Relaxed structures: CrFeCoGa

In CrFeCoGa, one Cr atom in 8 was replaced by Ni or Mo. All runs used one cell of 32 atoms, in which the atoms and the lattice relaxed.

CrFeCoGa (F-43m), spin-polarized, relaxed in r2SCAN (doubtful):
{"group": "F-43m", "cell": {"a": 5.773}, "sites": [["Co", "4c", 0.25, 0.25, 0.25], ["Cr", "4a", 0, 0, 0], ["Fe", "4d", 0.25, 0.25, 0.75], ["Ga", "4b", 0, 0, 0.5]]}

Ni substituting for Cr in CrFeCoGa (F-43m), 1 in 8, spin-polarized, relaxed in r2SCAN (doubtful):
{"group": "F-43m", "cell": {"a": 11.454}, "sites": [["Co", "16e", 0.1249, 0.1249, 0.8751], ["Co", "16e", 0.1256, 0.1256, 0.3744], ["Cr", "4b", 0, 0, 0.5], ["Cr", "24g", 0.0005, 0.25, 0.75], ["Fe", "16e", 0.1235, 0.1235, 0.1235], ["Fe", "16e", 0.1248, 0.1248, 0.6248], ["Ga", "4c", 0.25, 0.25, 0.25], ["Ga", "4d", 0.25, 0.25, 0.75], ["Ga", "24f", 0, 0, 0.2474], ["Ni", "4a", 0, 0, 0]]}

Ni substituting for Cr in CrFeCoGa (F-43m), 1 in 8, spin-polarized, relaxed in PBEsol:
{"group": "F-43m", "cell": {"a": 11.247}, "sites": [["Co", "16e", 0.1244, 0.1244, 0.8756], ["Co", "16e", 0.1246, 0.1246, 0.3754], ["Cr", "4b", 0, 0, 0.5], ["Cr", "24g", 0.0003, 0.25, 0.75], ["Fe", "16e", 0.1246, 0.1246, 0.6246], ["Fe", "16e", 0.1258, 0.1258, 0.1258], ["Ga", "4c", 0.25, 0.25, 0.25], ["Ga", "4d", 0.25, 0.25, 0.75], ["Ga", "24f", 0, 0, 0.2492], ["Ni", "4a", 0, 0, 0]]}

Mo substituting for Cr in CrFeCoGa (F-43m), 1 in 8, spin-polarized, relaxed in r2SCAN (doubtful):
{"group": "F-43m", "cell": {"a": 11.592}, "sites": [["Co", "16e", 0.125, 0.125, 0.875], ["Co", "16e", 0.1252, 0.1252, 0.3748], ["Cr", "4b", 0, 0, 0.5], ["Cr", "24g", 0.0005, 0.25, 0.75], ["Fe", "16e", 0.1255, 0.1255, 0.6255], ["Fe", "16e", 0.1258, 0.1258, 0.1258], ["Ga", "4c", 0.25, 0.25, 0.25], ["Ga", "4d", 0.25, 0.25, 0.75], ["Ga", "24f", 0, 0, 0.2514], ["Mo", "4a", 0, 0, 0]]}

Mo substituting for Cr in CrFeCoGa (F-43m), 1 in 8, spin-polarized, relaxed in PBEsol:
{"group": "F-43m", "cell": {"a": 11.308}, "sites": [["Co", "16e", 0.1255, 0.1255, 0.3745], ["Co", "16e", 0.1257, 0.1257, 0.8743], ["Cr", "4b", 0, 0, 0.5], ["Cr", "24g", 0.0006, 0.25, 0.75], ["Fe", "16e", 0.1252, 0.1252, 0.6252], ["Fe", "16e", 0.1264, 0.1264, 0.1264], ["Ga", "4c", 0.25, 0.25, 0.25], ["Ga", "4d", 0.25, 0.25, 0.75], ["Ga", "24f", 0, 0, 0.2518], ["Mo", "4a", 0, 0, 0]]}
